Relaxed structures: amorphous P15Te85

A learned potential made each cell by melting and quenching, and DFT then relaxed it at 0 K.

A cell of the glass, with its volume free (P16Te88), relaxed in r2SCAN+rVV10:
104
Lattice="15.3208 0 0 0 15.3208 0 0 0 15.3208" pbc="T T T"
Te 10.499 7.277 0.048
Te 11.856 10.568 0.455
Te 12.914 3.042 0.606
Te 9.091 4.983 0.577
Te 8.113 9.105 0.565
Te 3.442 1.661 0.768
Te 13.81 12.532 0.776
Te 5.479 10.633 1
Te 12.943 0.251 1.389
Te 1.442 13.114 1.554
Te 4.189 14.479 1.679
Te 8.866 13.088 1.882
Te 6.397 6.71 2.18
Te 1.44 6.063 2.417
Te 4.49 8.669 2.738
Te 10.18 2 2.771
Te 0.39 3.428 2.903
Te 12.107 6.729 2.987
Te 13.655 9.181 3.007
Te 7.489 1.203 3.224
Te 2.105 11.142 3.342
Te 9.828 4.733 3.396
Te 11.204 13.012 3.401
P 7.924 11.351 3.481
Te 14.388 0.331 3.715
Te 4.237 3.096 3.75
P 6.69 3.483 3.861
Te 10.022 10.135 4.143
Te 3.93 0.276 4.439
Te 8.384 7.724 4.661
Te 1.764 7.235 4.837
Te 12.415 2.124 5.114
Te 1.315 3.105 5.443
Te 14.817 8.826 5.481
Te 3.27 12.673 5.543
Te 7.448 12.787 5.456
Te 9.954 14.155 5.67
Te 12.855 6.259 5.838
P 7.292 3.481 5.992
P 5.103 6.404 6.046
Te 5.04 10.255 5.954
Te 10.793 4.415 6.43
P 6.691 7.909 6.523
Te 12.751 13.061 6.749
Te 6.673 1.305 7.038
Te 14.346 2.949 7.127
P 5.86 4.644 7.206
Te 3.786 1.173 7.349
Te 15.239 0.12 7.501
Te 11.854 10.522 7.54
Te 0.125 12.318 7.491
P 3.83 7.346 7.635
Te 8.51 10.908 8.005
Te 4.711 13.86 8.029
Te 9.712 1.68 8.057
Te 1.885 5.775 8.294
Te 7.628 6.098 8.368
Te 5.723 10.975 8.56
Te 12.87 7.252 8.674
Te 8.823 14.376 8.85
Te 0.658 8.15 9.209
Te 11.21 5.263 9.634
Te 5.209 7.294 9.793
P 11.194 14.294 9.849
Te 8.493 3.49 9.946
Te 12.732 2.383 10.023
P 12.4 10.693 9.977
Te 9.087 9.031 10.093
Te 14.895 11.267 10.091
Te 14.36 0.017 10.167
Te 1.363 2.404 10.493
Te 6.309 1.341 10.617
Te 3.429 4.377 10.631
Te 2.935 8.854 10.832
P 11.09 12.266 10.818
Te 2.75 13.262 10.83
Te 5.475 13.884 11.179
P 10.37 0.26 11.479
Te 7.293 10.232 11.803
Te 14.544 3.489 11.992
Te 10.62 6.546 12.359
Te 13.945 7.202 12.408
Te 5.277 3.049 12.542
Te 8.165 5.179 12.615
P 12.357 12.505 12.645
P 9.279 14.02 12.715
Te 2.412 6.515 12.771
P 12.096 0.271 12.912
Te 14.417 9.879 13.046
Te 6.242 7.171 13.327
P 11.94 10.376 13.252
Te 2.649 1.342 13.445
Te 2.092 12.729 13.476
Te 4.141 9.823 13.959
P 11.116 13.83 13.953
Te 0.452 14.966 13.985
Te 11.022 2.268 14.052
Te 8.641 11.15 14.05
Te 5.48 13.933 14.056
Te 7.863 0.115 14.23
Te 1.131 4.353 14.403
Te 1.836 8.429 14.844
Te 14.523 6.434 15.028
Te 5.032 5.621 15.231

A cell of the glass, with its volume free (P14Te83), relaxed in r2SCAN+rVV10:
97
Lattice="14.866 0 0 0 14.866 0 0 0 14.866" pbc="T T T"
Te 6.634 6.672 0.026
Te 0.024 9.427 0.266
Te 3.851 0.02 0.453
Te 9.041 3.136 0.468
P 13.84 0.433 0.579
Te 6.399 10.959 0.782
Te 12.063 10.87 0.943
Te 12.96 6.809 1.205
Te 3.015 11.917 1.516
Te 2.979 5.326 1.65
Te 12.942 2.541 1.806
Te 10.115 13.254 1.781
Te 2.073 1.512 2.126
P 13.805 13.916 2.307
Te 6.775 5.655 2.635
Te 9.274 7.553 2.832
Te 8.286 0.327 2.908
Te 10.828 4.952 2.861
Te 4.388 7.375 2.886
Te 11.814 9.059 2.998
P 0.964 14.253 3.205
Te 0.058 6.663 3.299
Te 2.213 9.898 3.309
Te 7.39 9.889 3.252
Te 5.566 13.146 3.745
P 12.825 0.223 3.966
Te 9.461 11.625 4.089
Te 0.3 2.796 4.551
Te 14.251 11.694 4.609
Te 9.974 2.829 4.651
P 14.812 0.329 4.977
Te 4.175 0.447 5.035
Te 4.921 4.44 5.131
Te 4.19 11.02 5.16
Te 6.495 2.128 5.278
Te 13.061 5.892 5.313
Te 11.923 13.22 5.414
Te 2.191 6.567 5.539
Te 8.986 14.805 5.599
P 6.602 7.199 6.224
P 8.436 5.823 6.306
Te 10.82 8.627 6.484
Te 2.298 2.73 6.61
Te 14.734 9.859 6.656
Te 2.633 13.365 6.899
Te 10.949 4.022 7.021
Te 8.947 10.782 7.024
Te 6.253 12.142 7.31
P 5.481 5.616 7.351
Te 3.75 8.533 7.373
Te 0.198 6.299 7.456
P 7.371 4.411 7.698
Te 12.334 1.581 7.751
P 9.408 7.083 7.869
P 7.494 8.27 8.006
Te 1.893 0.705 8.537
Te 12.79 9.377 8.748
Te 13.334 13.515 8.672
Te 5.52 0.579 9.009
Te 1.607 11.532 9.048
Te 5.3 10.398 9.14
Te 10.592 13.798 9.287
Te 8.08 1.357 9.413
Te 2.145 7.598 9.453
Te 14.135 2.827 9.585
P 6.551 7.041 9.583
Te 4.359 3.16 9.668
P 7.913 5.316 9.665
Te 12.296 5.449 10.277
Te 9.267 11.532 10.278
Te 10.867 7.934 10.747
Te 14.701 10.136 10.961
P 14.317 13.973 10.979
Te 2.283 13.514 11.057
Te 6.413 4.061 11.277
Te 5.168 13.147 11.384
Te 1.565 4.405 11.527
Te 10.714 3.497 11.55
Te 7.616 8.24 11.61
Te 13.14 1.171 11.873
Te 8.938 0.498 12.019
Te 14.757 6.568 12.097
Te 4.829 8.579 12.254
Te 13.132 12.143 12.291
Te 3.451 1.273 12.826
Te 8.649 12.305 12.931
Te 4.516 11.129 13.229
Te 11.575 9.188 13.31
Te 9.082 5.084 13.374
Te 1.89 7.839 13.778
Te 7.276 1.363 14.043
Te 1.491 3.03 14.099
Te 4.602 4.93 14.218
Te 8.806 9.766 14.182
Te 11.819 14.56 14.166
Te 13.612 4.362 14.599
Te 0.734 12.159 14.681

A cell of the glass, with its volume free (P16Te88), relaxed in r2SCAN+rVV10:
104
Lattice="15.2486 0 0 0 15.2486 0 0 0 15.2486" pbc="T T T"
Te 12.134 14.163 0.031
Te 2.261 14.215 0.11
P 9.526 11.987 0.342
P 7.503 10.989 0.526
Te 4.212 3.435 0.888
Te 5.951 7.337 1.393
Te 8.444 8.593 1.485
Te 1.542 2.342 1.562
Te 8.798 3.288 1.641
Te 4.187 10.995 2.044
P 8.362 14.718 2.116
Te 13.189 3.104 2.178
Te 11.361 5.207 2.306
P 5.689 13.021 2.405
Te 2.053 8.2 2.505
Te 13.105 7.782 2.677
P 7.178 11.39 2.721
Te 12.861 14.357 2.703
Te 10.311 0.995 2.812
Te 1.838 13.946 2.811
Te 0.48 4.58 2.915
Te 14.867 12.297 2.879
Te 11.567 10.169 3.125
Te 3.218 5.752 3.34
Te 9.296 12.713 3.345
Te 4.85 2.506 3.514
Te 7.106 4.141 4.015
Te 4.841 13.677 4.744
Te 0.811 9.08 4.791
P 8.048 0.747 5.245
Te 9.107 6.607 5.204
Te 14.04 7.017 5.192
Te 6.102 7.993 5.207
P 9.382 2.585 5.315
Te 11.469 4.981 5.361
Te 3.614 11.182 5.409
Te 14.385 13.313 5.75
Te 1.41 1.893 5.765
Te 12.059 10.889 5.765
Te 7.459 12.58 5.946
Te 13.886 2.001 6.069
Te 2.851 5.401 6.157
Te 5.617 5.554 6.44
Te 1.563 14.4 6.471
P 10.862 1.473 6.625
P 9.505 14.886 6.585
Te 9.407 10.462 6.749
Te 4.713 1.774 6.985
P 7.175 1.48 7.159
P 8.371 3.333 7.257
Te 6.601 9.042 8.023
Te 4.186 10.906 8.085
Te 11.538 4.569 8.349
P 10.089 2.462 8.439
Te 15.086 6.202 8.409
Te 1.279 8.586 8.4
Te 12.849 14.132 8.379
P 8.326 0.099 8.48
Te 8.84 6.886 8.561
Te 11.513 8.124 8.581
Te 6.755 13.34 8.617
Te 13.724 2.604 8.774
Te 1.944 4.437 9.112
Te 12.482 11.496 9.189
Te 9.628 12.099 9.183
Te 0.054 15.175 9.39
Te 3.58 0.51 9.524
Te 3.538 6.627 10.106
Te 6.466 3.802 10.233
Te 7.173 9.861 10.805
Te 0.604 11.928 11.124
P 13.055 5.421 11.204
Te 12.391 7.89 11.179
Te 1.129 9.235 11.181
Te 8.36 7.004 11.308
Te 4.407 9.553 11.25
Te 5.778 1.401 11.422
Te 9.162 4.156 11.609
Te 11.655 0.827 11.758
Te 14.528 0.488 12.04
Te 9.007 13.658 11.97
Te 0.132 5.765 12.172
Te 13.26 11.768 12.187
Te 2.382 15.158 12.213
Te 4.766 5.376 12.277
Te 6.394 12.84 12.524
Te 2.964 2.641 12.814
Te 11.639 4.75 13.216
Te 10.118 11.304 13.196
Te 7.569 2.064 13.831
Te 4.991 8.733 14.023
Te 0.75 3.67 14.216
Te 13.985 7.383 14.167
Te 12.146 1.694 14.344
Te 3.039 6.778 14.296
Te 0.665 9.419 14.582
Te 9.793 7.116 14.722
Te 3.422 11.595 14.675
Te 14.159 11.676 14.923
P 6.587 13.48 14.959
Te 11.657 9.241 15.128
Te 5.616 0.567 15.23
Te 6.794 4.779 15.166
P 8.728 14.043 15.212

A cell of the glass, with its volume free (P14Te83), relaxed in r2SCAN+rVV10:
97
Lattice="14.9912 0 0 0 14.9912 0 0 0 14.9912" pbc="T T T"
Te 2.491 14.578 0.63
Te 7.546 11.049 0.738
P 8.123 1.416 0.929
P 10.361 1.126 1.01
Te 3.891 12.217 0.965
Te 10.961 4.844 1.201
Te 7.248 4.955 1.236
Te 1.664 10.546 1.17
Te 11.364 8.443 1.43
Te 14.157 7.792 1.49
Te 4.778 8.724 1.592
Te 4.696 3.722 1.834
Te 13.282 13.88 2.025
Te 2.347 6.58 2.128
Te 7.247 7.539 2.225
P 10.743 14.26 2.251
Te 0.321 4.582 2.37
P 10.833 2.689 2.52
P 7.684 14.879 2.475
Te 1.871 2.342 2.97
Te 5.205 0.337 3.062
P 8.756 2.829 3.284
Te 8.197 11.532 3.382
Te 11.057 11.235 3.553
Te 10.846 8.053 4.125
Te 5.088 12.546 4.142
P 2.435 9.791 4.181
P 10.703 0.162 4.259
P 8.589 0.835 4.259
Te 11.578 5.307 4.32
Te 14.2 8.36 4.302
Te 1.776 13.585 4.389
P 1.611 7.829 4.682
Te 4.894 9.29 4.65
Te 14.173 14.492 4.653
Te 5.706 4.229 4.925
Te 8.803 4.689 4.957
Te 14.159 2.933 5.536
Te 5.226 1.613 5.695
Te 10.904 13.033 5.677
Te 1.932 2.57 5.829
Te 1.734 11.298 6.055
Te 8.721 10.158 6.637
Te 5.185 13.125 6.95
Te 10.203 1.941 7.336
Te 7.657 14.444 7.297
Te 1.201 8.151 7.395
Te 7.373 7.864 7.5
Te 13.903 4.837 7.556
Te 12.281 8.063 7.599
Te 4.831 9.125 7.578
Te 3.334 6.461 7.776
Te 10.304 6.099 7.937
Te 14.161 0.736 8.125
Te 8.126 3.78 8.309
Te 10.782 10.263 8.467
Te 13.983 11.726 8.644
Te 1.44 4.291 8.681
Te 1.825 14.887 8.77
Te 5.751 1.539 9.115
Te 8.977 13.18 9.398
P 10.618 1.663 9.809
Te 1.435 12.27 9.789
Te 12.763 13.985 9.812
Te 4.607 14.197 10.147
Te 6.215 5.471 10.213
Te 4.131 3.492 10.416
Te 1.061 8.67 10.457
P 9.235 3.3 10.592
Te 6.731 10.331 10.554
P 9.058 0.337 10.738
Te 10.564 5.41 10.798
Te 3.537 7.46 10.805
Te 8.353 7.986 10.952
Te 14.784 5.743 11.085
Te 13.505 3.134 11.172
Te 12.621 8.85 11.472
Te 1.295 1.268 11.879
Te 10.81 14.878 12.432
Te 10.749 10.476 12.664
Te 5.568 11.049 12.847
Te 3.492 14.68 12.876
Te 14.41 12.698 13.176
Te 13.129 6.743 13.255
Te 6.79 5.342 13.407
Te 1.167 10.553 13.412
Te 4.028 8.249 13.512
Te 10.295 3.65 13.594
P 12.808 3.616 13.552
Te 8.304 7.791 13.691
Te 7.161 0.135 13.994
Te 4.084 3.642 14.055
Te 2.44 6.017 14.197
Te 8.986 13.038 14.229
Te 0.948 2.44 14.424
Te 12.355 11.64 14.664
Te 13.33 1.51 14.855

A cell of the glass, with its volume free (P16Te87), relaxed in r2SCAN+rVV10:
103
Lattice="15.2818 0 0 0 15.2818 0 0 0 15.2818" pbc="T T T"
Te 0.713 6.677 0.078
Te 5.948 1.256 0.28
P 10.52 1.418 0.639
Te 15.148 11.423 0.576
Te 4.922 6.149 0.713
Te 13.502 3.531 0.782
P 8.663 11.745 0.759
Te 1.797 15.05 0.8
Te 4.283 3.266 1.145
P 11.993 12.252 1.103
Te 10.821 5.974 1.343
P 9.53 14.79 1.348
Te 3.632 13.05 1.423
P 12.885 0.213 1.718
P 9.121 9.968 1.983
Te 3.161 9.147 2.137
Te 11.635 10.126 2.383
P 11.395 13.968 2.353
Te 1.418 5.709 2.512
Te 8.389 6.337 2.527
Te 0.331 3.051 2.605
Te 14.857 9.882 2.932
Te 15.025 14.843 2.914
Te 7.629 3.682 3
Te 6.082 10.262 3.207
Te 12.608 6.363 3.438
Te 5.123 14.377 3.458
P 8.467 10.989 3.831
Te 3.2 2.269 4.109
Te 2.019 10.909 4.131
Te 10.581 1.453 4.465
Te 12.902 3.935 4.747
Te 4.566 5.734 4.834
Te 8.432 15.04 5.02
P 9.287 9.329 5.061
Te 2.805 14.992 5.095
Te 5.006 11.846 5.187
P 10.795 12.174 5.336
Te 6.823 4.274 5.56
Te 14.75 7.866 5.619
Te 12.424 15.244 6.034
Te 2.622 4.238 6.234
Te 7.345 8.186 6.208
Te 10.516 3.918 6.255
Te 13.153 12.296 6.265
Te 2.114 8.577 6.403
P 9.954 13.79 6.597
P 10.095 10.562 6.714
Te 0.286 0.23 6.849
Te 10.847 6.748 6.824
Te 1.032 12.307 6.84
Te 12.748 9.399 7.031
Te 4.818 9.971 7.512
Te 15.226 2.949 7.575
Te 8.169 12.083 7.608
Te 5.846 14.546 7.998
Te 3.396 12.276 8.345
Te 2.307 6.384 8.397
Te 14.145 5.927 8.65
Te 5.114 6.53 8.717
Te 8.008 8.838 8.796
Te 7.928 0.884 8.908
Te 6.132 3.738 9.089
Te 9.605 6.557 9.256
Te 3.919 1.375 9.377
Te 10.657 13.017 9.547
Te 1.555 15.043 9.636
Te 12.274 1.387 9.918
Te 14.376 8.527 9.863
Te 0.029 2.326 10.467
Te 11.171 10.392 10.545
Te 2.602 3.682 10.64
Te 2.517 9.338 10.697
Te 10.03 2.947 10.953
Te 13.908 4.821 11.192
Te 12.684 14.221 11.151
Te 6.591 13.053 11.258
Te 8.168 0.087 11.587
Te 7.093 3.98 11.672
Te 6.135 6.806 11.782
Te 0.849 7.328 11.809
Te 14.134 11.226 11.922
Te 4.974 9.609 11.983
Te 1.623 11.845 12.028
Te 8.736 10.574 12.127
Te 11.945 7.79 12.188
Te 1.201 14.861 12.519
Te 10.841 4.078 13.364
Te 3.767 0.523 13.601
Te 3.149 3.393 13.558
Te 3.159 6.464 13.877
Te 9.777 8.465 13.86
Te 5.603 13.107 13.891
P 11.28 0.394 14.066
Te 13.527 9.494 14.058
Te 14.569 1.735 14.242
Te 7.357 6.825 14.366
P 9.761 14.094 14.541
Te 6.788 10.644 14.633
Te 8.697 2.782 14.738
P 10.475 12.011 14.76
P 13.232 14.949 14.883
Te 2.422 10.423 15.04

A cell of the glass, with its volume free (P14Te83), relaxed in r2SCAN+rVV10:
97
Lattice="14.9694 0 0 0 14.9694 0 0 0 14.9694" pbc="T T T"
Te 8.037 3.281 0.163
Te 4.969 10.556 0.243
P 9.985 10.568 0.416
Te 5.436 4.409 0.511
Te 0.365 14.36 0.556
Te 1.552 11.826 0.744
Te 8.356 7.468 0.929
Te 11.367 4.439 1.005
Te 11.629 12.448 0.953
Te 4.552 14.512 1.217
Te 2.739 5.903 1.313
Te 8.631 0.604 1.535
Te 11.244 7.178 1.564
P 8.361 11.227 1.836
Te 14.327 6.996 1.964
Te 13.238 0.324 2.22
Te 2.831 3.309 2.729
Te 14.192 9.609 2.785
Te 9.635 13.12 2.981
Te 0.067 3.286 3.302
Te 5.839 5.068 3.539
Te 8.505 4.028 3.588
Te 8.495 9.423 3.619
Te 5.83 0.691 3.692
Te 11.298 2.595 3.687
Te 4.961 8.724 3.773
Te 11.44 9.312 3.871
Te 3.037 0.613 4.066
Te 2.584 12.236 4.208
Te 2.416 9.419 4.454
Te 0.028 5.702 4.625
Te 14.53 0.047 4.726
Te 6.886 12.921 4.707
Te 14.316 12.242 4.898
Te 11.805 5.501 5.322
Te 9.546 1.223 5.465
Te 9.034 6.076 5.715
Te 11.573 11.744 5.707
Te 5.339 3.911 6.134
Te 8.374 11.044 6.428
Te 5.872 8.022 6.549
Te 12.81 7.824 6.68
Te 3.274 12.906 6.84
Te 3.536 5.968 6.924
Te 11.369 14.606 6.865
Te 6.728 14.667 7.026
Te 2.905 1.824 7.084
Te 0.864 4.533 7.339
P 4.275 9.826 7.397
Te 12.682 3.223 7.541
Te 1.185 14.574 7.686
Te 2.154 8.592 8.213
Te 9.674 7.817 8.255
Te 8.377 12.888 8.533
Te 13.099 11.8 8.611
Te 14.236 6.562 8.709
Te 10.259 3.987 8.809
Te 7.184 7.477 9.426
Te 10.886 0.176 9.616
Te 6.699 1.269 9.553
Te 13.435 1.337 9.567
Te 5.387 10.425 9.567
P 4.061 13.773 9.74
Te 3.548 2.698 9.815
Te 10.736 11.025 10.036
P 3.343 11.741 10.106
Te 3.295 6.911 10.164
Te 7.422 4.864 10.649
Te 1.035 3.613 10.778
Te 11.67 7.411 10.87
Te 14.405 12.86 10.881
P 5.882 14.279 10.937
P 2.701 14.841 11.121
Te 11.31 4.223 11.319
Te 0.295 10.334 11.72
Te 8.336 9.814 12.042
P 4.556 0.531 12.28
Te 5.034 4.704 12.335
P 3.255 11.367 12.258
Te 0.116 1.634 12.522
Te 10.635 1.64 12.49
Te 7.913 2.159 12.453
Te 11.395 12.281 12.595
Te 2.512 7.844 12.73
P 2.182 13.263 12.733
P 10.188 8.276 12.785
Te 13.565 7.141 13.006
P 5.253 12.03 13.113
Te 9.005 6.212 13.507
P 9.164 11.646 13.607
Te 2.153 4.795 13.716
Te 5.107 8.281 13.709
P 4.095 13.823 13.692
Te 13.369 4.57 13.963
Te 14.661 10.207 14.428
Te 1.967 2.05 14.605
Te 7.125 14.027 14.861
